Relaxed crystal structures

Na2CuSbS4 (I-4), relaxed in HSE06:
{"group": "I-4", "cell": {"a": 6.32, "c": 9.885}, "sites": [["Sb", "2a", 0, 0, 0], ["Cu", "2c", 0, 0.5, 0.25], ["Na", "2b", 0, 0, 0.5], ["Na", "2d", 0, 0.5, 0.75], ["S", "8g", 0.1903, 0.2431, 0.1328]]}

KCuSc2S4 (Cmcm), relaxed in HSE06:
{"group": "Cmcm", "cell": {"a": 3.789, "b": 12.928, "c": 13.255}, "sites": [["K", "4c", 0, 0.1126, 0.25], ["Sc", "8f", 0, 0.3668, 0.0642], ["Cu", "4c", 0, 0.8347, 0.25], ["S", "8f", 0, 0.2603, 0.6036], ["S", "4c", 0, 0.4325, 0.25], ["S", "4a", 0, 0, 0]]}

KCuIr2S4 (R3m), relaxed in HSE06:
{"group": "R3m", "cell": {"a": 3.641, "c": 38.296}, "sites": [["K", "3a", 0, 0, 0.2708], ["Cu", "3a", 0, 0, 0.0964], ["Ir", "3a", 0, 0, 0.6945], ["Ir", "3a", 0, 0, 0.8498], ["S", "3a", 0, 0, -0.0014], ["S", "3a", 0, 0, 0.3928], ["S", "3a", 0, 0, 0.154], ["S", "3a", 0, 0, 0.5462]]}

KCuSc2S4 (R3m), relaxed in HSE06:
{"group": "R3m", "cell": {"a": 3.781, "c": 40.07}, "sites": [["K", "3a", 0, 0, 0.2708], ["Cu", "3a", 0, 0, 0.0911], ["Sc", "3a", 0, 0, 0.6971], ["Sc", "3a", 0, 0, 0.8474], ["S", "3a", 0, 0, -0.0041], ["S", "3a", 0, 0, 0.4004], ["S", "3a", 0, 0, 0.1472], ["S", "3a", 0, 0, 0.5502]]}

KCuIr2S4 (P-3m1), relaxed in HSE06:
{"group": "P-3m1", "cell": {"a": 3.643, "c": 13.385}, "sites": [["Cu", "1a", 0, 0, 0], ["K", "1b", 0, 0, 0.5], ["S", "2c", 0, 0, 0.1612], ["Ir", "2d", "2/3", "1/3", 0.2444], ["S", "2d", "1/3", "2/3", 0.3298]]}

Ag2CuPS4 (I-42m), relaxed in HSE06:
{"group": "I-42m", "cell": {"a": 5.308, "c": 11.61}, "sites": [["P", "2a", 0, 0, 0], ["Cu", "2b", 0, 0, 0.5], ["Ag", "4d", 0, 0.5, 0.25], ["S", "8i", 0.225, 0.225, 0.1021]]}

Ag2CuAsS4 (I-42m), relaxed in HSE06:
{"group": "I-42m", "cell": {"a": 5.381, "c": 11.807}, "sites": [["As", "2a", 0, 0, 0], ["Cu", "2b", 0, 0, 0.5], ["Ag", "4d", 0, 0.5, 0.25], ["S", "8i", 0.2373, 0.2373, 0.1065]]}

Ag2CuPS4 (P-42m), relaxed in HSE06:
{"group": "P-42m", "cell": {"a": 5.272, "c": 5.883}, "sites": [["P", "1a", 0, 0, 0], ["Cu", "1d", 0.5, 0.5, 0], ["Ag", "2f", 0.5, 0, 0.5], ["S", "4n", 0.2267, 0.2267, 0.2016]]}

Ag2CuPS4 (I-42m), relaxed in HSE06:
{"group": "I-42m", "cell": {"a": 5.292, "c": 23.358}, "sites": [["P", "4e", 0, 0, 0.125], ["Cu", "4e", 0, 0, 0.3735], ["Ag", "4c", 0, 0.5, 0], ["Ag", "4d", 0, 0.5, 0.25], ["S", "8i", 0.2244, 0.2244, 0.1763], ["S", "8i", 0.2274, 0.2274, 0.9251]]}

Ag2CuTaS4 (P-42m), relaxed in HSE06:
{"group": "P-42m", "cell": {"a": 6.107, "c": 5.655}, "sites": [["Ta", "1a", 0, 0, 0], ["Cu", "1c", 0, 0, 0.5], ["Ag", "2e", 0.5, 0, 0], ["S", "4n", 0.2139, 0.2139, 0.2452]]}

Ag2CuPS4 (P-421m), relaxed in HSE06:
{"group": "P-42_1m", "cell": {"a": 5.613, "c": 10.368}, "sites": [["Cu", "2a", 0, 0, 0], ["Ag", "2b", 0, 0, 0.5], ["P", "2c", 0, 0.5, 0.2334], ["Ag", "2c", 0, 0.5, 0.7705], ["S", "4e", 0.2097, 0.7097, 0.1148], ["S", "4e", 0.2894, 0.7894, 0.6521]]}

Ag2CuPS4 (I-42m), relaxed in HSE06:
{"group": "I-42m", "cell": {"a": 5.286, "c": 35.116}, "sites": [["P", "2a", 0, 0, 0], ["P", "4e", 0, 0, 0.1667], ["Cu", "2b", 0, 0, 0.5], ["Cu", "4e", 0, 0, 0.3324], ["Ag", "8h", 0, 0.5, 0.0835], ["Ag", "4d", 0, 0.5, 0.25], ["S", "8i", 0.2266, 0.2266, 0.0336], ["S", "8i", 0.2245, 0.2245, 0.2009], ["S", "8i", 0.2276, 0.2276, 0.8666]]}
